Relaxed structures: R-3 MgPdF6(01-12) on P63mc AlN(11-20)

1 cell of MgPdF6(01-12) on 1 of AlN(11-20), with [2-1-10] along [0001]; the film is strained by +2.3% and +1.2% in the plane and −0.1% along its normal. The learned potential PET-MAD placed the film on the substrate, for up to three pairs of terminations. DFT then relaxed up to 6 Å on each side of the interface, with the rest of the substrate held and the rest of the film rigid, and the same atoms of each slab alone.

The strained slab of R-3 MgPdF6(01-12) alone (36 F, 6 Mg and 6 Pd atoms), relaxed in r2SCAN+rVV10:
48
Lattice="4.9718 0 0 0 5.3721 0 0 0 35.84" pbc="T T F"
F 2.94 0.653 7.131
F 0.154 1.533 8.39
F 4.514 4.239 8.374
Pd 3.588 0.482 8.866
Mg 1.03 3.148 9.061
F 2.676 2.114 9.331
F 2.047 4.8 9.32
F 4.261 0.289 10.698
F 0.314 2.989 10.837
F 1.936 1.157 12.049
F 2.614 3.785 12.02
Mg 3.577 0.104 12.525
Pd 1.075 2.785 12.577
F 4.487 1.807 13.093
F 0.216 4.417 13.075
F 1.81 2.571 14.326
F 2.841 5.249 14.377
F 0.169 0.633 15.613
F 4.444 3.409 15.626
Mg 1.083 2.347 16.136
Pd 3.569 5.035 16.136
F 2.702 1.296 16.645
F 2.001 4.058 16.662
F 0.356 2.127 17.946
F 4.296 4.821 17.895
F 1.958 0.287 19.195
F 2.655 2.884 19.182
Pd 1.083 1.913 19.705
Mg 3.569 4.597 19.705
F 4.487 0.936 20.231
F 0.216 3.546 20.213
F 1.81 1.699 21.464
F 2.841 4.377 21.515
F 4.444 2.538 22.764
F 0.169 5.134 22.751
Mg 1.077 1.47 23.311
Pd 3.575 4.163 23.266
F 2.712 0.423 23.802
F 2.037 3.156 23.832
F 4.345 3.957 25.008
F 0.373 1.284 25.151
F 2.596 2.156 26.523
F 1.962 4.84 26.502
Mg 3.621 3.813 26.777
Pd 1.056 1.1 26.985
F 4.488 0.048 27.474
F 0.128 2.719 27.48
F 1.718 0.924 28.716
